Relaxed structures from a DFT study of these cases:
- 2,2,6,6-tetramethyl-3,5-heptanedione (enol) adsorbed on bare TiN(100)
- the reaction Hthd → thd* + H* (by O-H scission, with the H going to the surface's N; Hthd = 2,2,6,6-tetramethyl-3,5-heptanedione (enol)) on bare TiN(100)
- the reaction Hthd → C11H19O2* + H* (by C-H scission, with the H going to the surface's N; Hthd = 2,2,6,6-tetramethyl-3,5-heptanedione (enol)) on bare TiN(100)

They can include metastable forms and reference structures, such as a clean host or a free molecule. Learned potentials proposed many of the starting structures, and made any amorphous part.

A slab (C11H20N80O2Ti80), relaxed in r2SCAN+rVV10 with the first 80 atoms held:
193
Lattice="13.3585 0 0 0 13.3585 0 0 0 30" pbc="T T F"
N 0 0 6
N 6.679 0 6
Ti 4.676 0.668 6
Ti 11.355 0.668 6
N 2.672 1.336 6
N 9.351 1.336 6
Ti 0.668 2.004 6
Ti 7.347 2.004 6
N 5.343 2.672 6
N 12.023 2.672 6
Ti 3.34 3.34 6
Ti 10.019 3.34 6
N 1.336 4.008 6
N 8.015 4.008 6
Ti 6.011 4.676 6
Ti 12.691 4.676 6
N 4.008 5.343 6
N 10.687 5.343 6
Ti 2.004 6.011 6
Ti 8.683 6.011 6
N 0 6.679 6
N 6.679 6.679 6
Ti 4.676 7.347 6
Ti 11.355 7.347 6
N 2.672 8.015 6
N 9.351 8.015 6
Ti 0.668 8.683 6
Ti 7.347 8.683 6
N 5.343 9.351 6
N 12.023 9.351 6
Ti 3.34 10.019 6
Ti 10.019 10.019 6
N 1.336 10.687 6
N 8.015 10.687 6
Ti 6.011 11.355 6
Ti 12.691 11.355 6
N 4.008 12.023 6
N 10.687 12.023 6
Ti 2.004 12.691 6
Ti 8.683 12.691 6
Ti 0 0 8.112
Ti 6.679 0 8.112
N 4.676 0.668 8.112
N 11.355 0.668 8.112
Ti 2.672 1.336 8.112
Ti 9.351 1.336 8.112
N 0.668 2.004 8.112
N 7.347 2.004 8.112
Ti 5.343 2.672 8.112
Ti 12.023 2.672 8.112
N 3.34 3.34 8.112
N 10.019 3.34 8.112
Ti 1.336 4.008 8.112
Ti 8.015 4.008 8.112
N 6.011 4.676 8.112
N 12.691 4.676 8.112
Ti 4.008 5.343 8.112
Ti 10.687 5.343 8.112
N 2.004 6.011 8.112
N 8.683 6.011 8.112
Ti 0 6.679 8.112
Ti 6.679 6.679 8.112
N 4.676 7.347 8.112
N 11.355 7.347 8.112
Ti 2.672 8.015 8.112
Ti 9.351 8.015 8.112
N 0.668 8.683 8.112
N 7.347 8.683 8.112
Ti 5.343 9.351 8.112
Ti 12.023 9.351 8.112
N 3.34 10.019 8.112
N 10.019 10.019 8.112
Ti 1.336 10.687 8.112
Ti 8.015 10.687 8.112
N 6.011 11.355 8.112
N 12.691 11.355 8.112
Ti 4.008 12.023 8.112
Ti 10.687 12.023 8.112
N 2.004 12.691 8.112
N 8.683 12.691 8.112
N 6.681 0 10.237
Ti 4.68 0.666 10.224
Ti 11.381 0.676 10.235
N 2.67 1.336 10.243
N 9.356 1.335 10.239
Ti 0.65 1.99 10.237
Ti 7.342 2.008 10.222
N 5.341 2.672 10.237
N 12.022 2.673 10.246
Ti 3.34 3.342 10.226
Ti 10.031 3.336 10.233
N 1.335 4.004 10.242
N 8.017 4.008 10.237
Ti 6.008 4.676 10.225
Ti 12.687 4.665 10.23
N 4.006 5.345 10.238
N 10.686 5.343 10.238
Ti 2.005 6.016 10.224
Ti 8.682 6.012 10.226
N 0 6.678 10.239
N 6.679 6.68 10.238
Ti 4.676 7.347 10.227
Ti 11.354 7.344 10.222
N 2.672 8.017 10.238
N 9.351 8.014 10.238
Ti 0.669 8.687 10.226
Ti 7.348 8.684 10.225
N 5.343 9.351 10.239
N 12.024 9.355 10.239
Ti 3.339 10.02 10.228
Ti 10.017 10.015 10.224
N 1.338 10.687 10.235
N 8.018 10.687 10.238
Ti 6.017 11.353 10.223
Ti 12.701 11.372 10.232
N 4.005 12.024 10.239
N 10.69 12.026 10.242
Ti 1.985 12.694 10.23
Ti 8.681 12.692 10.226
N -0.001 13.357 10.258
Ti 6.679 0 12.234
Ti 2.682 1.338 12.233
Ti 9.344 1.333 12.23
Ti 5.345 2.673 12.235
Ti 1.339 4.013 12.234
Ti 8.013 4.01 12.231
Ti 4.008 5.344 12.235
Ti 10.685 5.352 12.234
Ti 0 6.681 12.233
Ti 6.679 6.68 12.235
Ti 2.672 8.015 12.236
Ti 9.35 8.016 12.235
Ti 12.02 9.346 12.229
Ti 5.344 9.352 12.235
Ti 1.342 10.684 12.24
Ti 8.017 10.687 12.235
Ti 4.011 12.022 12.231
Ti 10.684 12.023 12.232
N 11.334 0.664 12.345
Ti 12.013 2.686 12.303
N 4.678 0.668 12.391
N 0.683 2.016 12.353
N 7.346 2.005 12.389
N 3.341 3.341 12.391
N 10.011 3.345 12.373
N 6.011 4.677 12.391
N 12.693 4.689 12.378
N 2.005 6.013 12.391
N 8.681 6.013 12.392
N 4.676 7.348 12.391
N 11.354 7.348 12.39
N 0.668 8.681 12.388
N 7.347 8.683 12.391
N 3.344 10.018 12.391
N 10.019 10.019 12.391
N 12.683 11.338 12.361
N 6.014 11.354 12.39
N 2.025 12.685 12.366
N 8.683 12.691 12.391
Ti 0.02 13.346 12.374
H 12.865 1.582 14.351
O 13.3 0.095 14.45
H 0.548 10.888 14.504
O 12.28 2.381 14.579
H 9.449 2.997 14.666
H 11.38 4.623 14.964
H 11.561 10.87 15.169
H 1.802 11.787 15.387
C 0.921 11.153 15.499
C 12.852 13.207 15.639
C 9.403 2.86 15.749
C 11.735 2.038 15.773
H 9.016 1.861 15.964
C 11.301 4.472 16.043
H 1.204 10.23 16.008
H 8.704 3.597 16.158
C 11.89 10.99 16.206
C 12.054 0.807 16.306
C 13.161 11.857 16.271
C 10.801 3.057 16.369
H 10.608 5.211 16.45
H 12.29 4.649 16.471
H 12.09 9.995 16.617
H 11.072 11.439 16.772
H 11.674 0.565 17.286
C 0.237 12.022 17.734
H 1.125 12.653 17.808
C 10.697 2.892 17.887
H 10.252 1.934 18.16
H 0.475 11.044 18.159
H 10.053 3.677 18.289
H 12.812 12.467 18.348
H 11.675 2.971 18.365

A slab (C11H20N80O2Ti80, net moment 1 μB), relaxed in r2SCAN+rVV10 with the first 80 atoms held:
193
Lattice="13.3585 0 0 0 13.3585 0 0 0 30" pbc="T T F"
N 0 0 6
N 6.679 0 6
Ti 4.676 0.668 6
Ti 11.355 0.668 6
N 2.672 1.336 6
N 9.351 1.336 6
Ti 0.668 2.004 6
Ti 7.347 2.004 6
N 5.343 2.672 6
N 12.023 2.672 6
Ti 3.34 3.34 6
Ti 10.019 3.34 6
N 1.336 4.008 6
N 8.015 4.008 6
Ti 6.011 4.676 6
Ti 12.691 4.676 6
N 4.008 5.343 6
N 10.687 5.343 6
Ti 2.004 6.011 6
Ti 8.683 6.011 6
N 0 6.679 6
N 6.679 6.679 6
Ti 4.676 7.347 6
Ti 11.355 7.347 6
N 2.672 8.015 6
N 9.351 8.015 6
Ti 0.668 8.683 6
Ti 7.347 8.683 6
N 5.343 9.351 6
N 12.023 9.351 6
Ti 3.34 10.019 6
Ti 10.019 10.019 6
N 1.336 10.687 6
N 8.015 10.687 6
Ti 6.011 11.355 6
Ti 12.691 11.355 6
N 4.008 12.023 6
N 10.687 12.023 6
Ti 2.004 12.691 6
Ti 8.683 12.691 6
Ti 0 0 8.112
Ti 6.679 0 8.112
N 4.676 0.668 8.112
N 11.355 0.668 8.112
Ti 2.672 1.336 8.112
Ti 9.351 1.336 8.112
N 0.668 2.004 8.112
N 7.347 2.004 8.112
Ti 5.343 2.672 8.112
Ti 12.023 2.672 8.112
N 3.34 3.34 8.112
N 10.019 3.34 8.112
Ti 1.336 4.008 8.112
Ti 8.015 4.008 8.112
N 6.011 4.676 8.112
N 12.691 4.676 8.112
Ti 4.008 5.343 8.112
Ti 10.687 5.343 8.112
N 2.004 6.011 8.112
N 8.683 6.011 8.112
Ti 0 6.679 8.112
Ti 6.679 6.679 8.112
N 4.676 7.347 8.112
N 11.355 7.347 8.112
Ti 2.672 8.015 8.112
Ti 9.351 8.015 8.112
N 0.668 8.683 8.112
N 7.347 8.683 8.112
Ti 5.343 9.351 8.112
Ti 12.023 9.351 8.112
N 3.34 10.019 8.112
N 10.019 10.019 8.112
Ti 1.336 10.687 8.112
Ti 8.015 10.687 8.112
N 6.011 11.355 8.112
N 12.691 11.355 8.112
Ti 4.008 12.023 8.112
Ti 10.687 12.023 8.112
N 2.004 12.691 8.112
N 8.683 12.691 8.112
N 0.002 0 10.24
N 6.679 0.002 10.237
Ti 4.678 0.684 10.233
Ti 11.358 0.667 10.226
N 2.672 1.34 10.245
N 9.349 1.336 10.24
Ti 0.67 2.004 10.229
Ti 7.335 2.007 10.231
N 5.344 2.672 10.245
N 12.025 2.671 10.239
Ti 10.023 3.337 10.225
Ti 3.356 3.353 10.225
N 1.339 4.007 10.244
N 8.011 4.008 10.242
Ti 5.987 4.667 10.237
Ti 12.689 4.676 10.227
N 10.686 5.343 10.237
Ti 2.025 6.003 10.23
Ti 8.684 6.011 10.225
N 0.004 6.677 10.236
N 6.678 6.676 10.243
Ti 4.669 7.331 10.226
Ti 11.35 7.348 10.225
N 2.672 8.013 10.237
N 9.348 8.015 10.238
Ti 0.67 8.68 10.228
Ti 7.347 8.687 10.225
N 5.342 9.348 10.24
N 12.023 9.35 10.239
Ti 3.339 10.013 10.227
Ti 10.018 10.019 10.226
N 1.336 10.684 10.239
N 8.015 10.689 10.238
Ti 6.011 11.359 10.226
Ti 12.692 11.355 10.226
N 4.007 12.025 10.236
N 10.687 12.023 10.239
Ti 2.003 12.688 10.228
Ti 8.682 12.691 10.228
N 4.008 5.344 10.26
Ti 0.001 -0.001 12.238
Ti 6.681 0.002 12.239
Ti 2.668 1.338 12.249
Ti 9.352 1.335 12.234
Ti 12.025 2.672 12.237
Ti 1.339 4.005 12.248
Ti 8.02 4.005 12.234
Ti 10.686 5.343 12.234
Ti 6.681 6.682 12.236
Ti 13.35 6.679 12.227
Ti 2.673 8.011 12.243
Ti 9.351 8.016 12.235
Ti 5.344 9.355 12.232
Ti 12.022 9.35 12.235
Ti 1.336 10.684 12.236
Ti 8.015 10.688 12.236
Ti 4.004 12.02 12.229
Ti 10.687 12.022 12.236
Ti 5.344 2.662 12.318
N 3.327 3.332 12.308
N 1.992 6.008 12.35
N 4.668 0.662 12.36
N 11.356 0.667 12.39
N 0.668 2.003 12.394
N 7.357 2.001 12.379
N 10.021 3.339 12.39
N 6.032 4.682 12.359
N 12.688 4.675 12.386
Ti 4.009 5.353 12.403
N 8.684 6.012 12.388
N 11.353 7.347 12.39
N 4.681 7.36 12.366
N 0.664 8.681 12.385
N 7.347 8.685 12.39
N 3.34 10.019 12.39
N 10.019 10.019 12.39
N 6.01 11.355 12.389
N 12.69 11.353 12.391
N 2.002 12.687 12.387
N 8.685 12.69 12.39
O 4.033 5.206 14.44
H 5.415 0.054 14.541
O 5.187 2.942 14.547
H 4.991 3.933 14.467
H 1.896 7.236 14.493
H 0.339 5.332 14.911
H 2.936 13.271 14.918
C 4.085 2.452 15.242
C 3.059 4.71 15.207
H 3.426 7.395 15.387
C 3.059 3.35 15.534
C 2.371 7.131 15.473
C 5.561 0.421 15.56
H 6.449 1.054 15.581
C 3.099 0.252 15.946
C 0.712 5.323 15.941
C 4.318 1.178 16.035
C 2.196 5.702 15.994
H 1.881 7.834 16.149
H 2.281 2.995 16.198
H 5.731 12.918 16.209
H 2.186 0.75 16.279
H 0.53 4.326 16.347
H 0.12 6.032 16.526
H 3.248 12.73 16.576
C 4.547 1.569 17.512
C 2.67 5.678 17.461
H 3.731 5.93 17.523
H 5.389 2.259 17.597
H 3.665 2.056 17.93
H 2.53 4.692 17.905
H 4.767 0.681 18.11
H 2.11 6.407 18.054

A slab (C11H20N80O2Ti80), relaxed in r2SCAN+rVV10 with the first 80 atoms held:
193
Lattice="13.3585 0 0 0 13.3585 0 0 0 30" pbc="T T F"
N 0 0 6
N 6.679 0 6
Ti 4.676 0.668 6
Ti 11.355 0.668 6
N 2.672 1.336 6
N 9.351 1.336 6
Ti 0.668 2.004 6
Ti 7.347 2.004 6
N 5.343 2.672 6
N 12.023 2.672 6
Ti 3.34 3.34 6
Ti 10.019 3.34 6
N 1.336 4.008 6
N 8.015 4.008 6
Ti 6.011 4.676 6
Ti 12.691 4.676 6
N 4.008 5.343 6
N 10.687 5.343 6
Ti 2.004 6.011 6
Ti 8.683 6.011 6
N 0 6.679 6
N 6.679 6.679 6
Ti 4.676 7.347 6
Ti 11.355 7.347 6
N 2.672 8.015 6
N 9.351 8.015 6
Ti 0.668 8.683 6
Ti 7.347 8.683 6
N 5.343 9.351 6
N 12.023 9.351 6
Ti 3.34 10.019 6
Ti 10.019 10.019 6
N 1.336 10.687 6
N 8.015 10.687 6
Ti 6.011 11.355 6
Ti 12.691 11.355 6
N 4.008 12.023 6
N 10.687 12.023 6
Ti 2.004 12.691 6
Ti 8.683 12.691 6
Ti 0 0 8.112
Ti 6.679 0 8.112
N 4.676 0.668 8.112
N 11.355 0.668 8.112
Ti 2.672 1.336 8.112
Ti 9.351 1.336 8.112
N 0.668 2.004 8.112
N 7.347 2.004 8.112
Ti 5.343 2.672 8.112
Ti 12.023 2.672 8.112
N 3.34 3.34 8.112
N 10.019 3.34 8.112
Ti 1.336 4.008 8.112
Ti 8.015 4.008 8.112
N 6.011 4.676 8.112
N 12.691 4.676 8.112
Ti 4.008 5.343 8.112
Ti 10.687 5.343 8.112
N 2.004 6.011 8.112
N 8.683 6.011 8.112
Ti 0 6.679 8.112
Ti 6.679 6.679 8.112
N 4.676 7.347 8.112
N 11.355 7.347 8.112
Ti 2.672 8.015 8.112
Ti 9.351 8.015 8.112
N 0.668 8.683 8.112
N 7.347 8.683 8.112
Ti 5.343 9.351 8.112
Ti 12.023 9.351 8.112
N 3.34 10.019 8.112
N 10.019 10.019 8.112
Ti 1.336 10.687 8.112
Ti 8.015 10.687 8.112
N 6.011 11.355 8.112
N 12.691 11.355 8.112
Ti 4.008 12.023 8.112
Ti 10.687 12.023 8.112
N 2.004 12.691 8.112
N 8.683 12.691 8.112
N 0.002 -0.001 10.236
N 6.681 -0.001 10.235
Ti 4.678 0.683 10.227
Ti 11.363 0.664 10.222
N 2.671 1.338 10.239
N 9.35 1.335 10.238
Ti 0.665 2.002 10.217
Ti 7.324 2.014 10.234
N 12.024 2.672 10.235
Ti 10.02 3.338 10.23
Ti 3.37 3.355 10.237
N 1.338 4.006 10.239
N 8.011 4.009 10.239
Ti 5.992 4.665 10.227
Ti 12.685 4.678 10.213
N 10.689 5.345 10.234
Ti 2.021 6.006 10.227
Ti 8.682 6.012 10.229
N 0.003 6.68 10.235
N 6.678 6.675 10.239
Ti 4.671 7.326 10.233
Ti 11.353 7.35 10.219
N 2.671 8.017 10.236
N 9.353 8.019 10.235
Ti 0.667 8.688 10.223
Ti 7.349 8.684 10.23
N 5.342 9.351 10.236
N 12.024 9.351 10.237
Ti 3.338 10.02 10.218
Ti 10.024 10.022 10.222
N 1.336 10.686 10.236
N 8.017 10.689 10.236
Ti 6.014 11.359 10.213
Ti 12.69 11.356 10.224
N 4.008 12.025 10.234
N 10.688 12.023 10.237
Ti 1.999 12.683 10.219
Ti 8.687 12.69 10.218
N 5.342 2.672 10.272
N 4.008 5.343 10.273
Ti 0 0.002 12.233
Ti 2.648 1.33 12.227
Ti 9.36 1.318 12.229
Ti 12.013 2.674 12.233
Ti 1.315 3.991 12.228
Ti 8.112 3.979 12.224
Ti 10.703 5.359 12.231
Ti 0.008 6.68 12.227
Ti 6.718 6.774 12.224
Ti 2.668 8.037 12.23
Ti 9.368 8.022 12.232
Ti 12.025 9.349 12.233
Ti 5.333 9.371 12.228
Ti 1.339 10.689 12.233
Ti 8.015 10.678 12.234
Ti 4.009 12.028 12.226
Ti 10.685 12.022 12.233
Ti 6.701 13.341 12.23
N 3.308 3.324 12.33
N 4.668 0.64 12.371
N 11.358 0.66 12.388
N 0.662 2 12.386
N 7.372 1.992 12.364
Ti 5.303 2.561 12.398
N 10.035 3.334 12.404
N 12.689 4.676 12.385
Ti 3.897 5.38 12.398
N 1.976 6.023 12.373
N 8.694 6.017 12.39
N 4.681 7.374 12.361
N 11.359 7.352 12.386
N 0.665 8.691 12.388
N 7.354 8.7 12.405
N 3.338 10.025 12.387
N 10.028 10.022 12.388
N 6.012 11.355 12.383
N 12.691 11.355 12.386
N 1.997 12.686 12.387
N 8.689 12.686 12.387
N 6.066 4.704 12.45
H 5.881 4.611 13.455
O 5.289 2.749 14.384
O 4.042 5.264 14.384
H 4.756 0.279 14.878
H 1.844 6.464 14.898
H 7.136 1.216 14.997
H 4.094 7.675 15.007
C 5.098 2.824 15.64
C 4.01 5.078 15.643
C 4.659 0.416 15.957
C 1.893 6.312 15.978
C 7.004 1.292 16.079
C 4.087 7.516 16.088
H 3.606 0.6 16.186
H 1.343 5.398 16.218
C 4.514 3.931 16.273
C 5.538 1.586 16.43
H 7.66 2.089 16.439
C 3.356 6.212 16.441
H 5.125 7.486 16.431
H 7.32 0.355 16.541
H 1.398 7.149 16.477
H 4.962 12.852 16.459
H 3.593 8.365 16.568
H 4.431 3.889 17.345
C 5.402 1.735 17.943
C 3.392 6.007 17.953
H 4.363 1.891 18.242
H 6.001 2.565 18.324
H 2.842 5.113 18.253
H 4.415 5.927 18.326
H 5.751 0.822 18.429
H 2.924 6.863 18.444
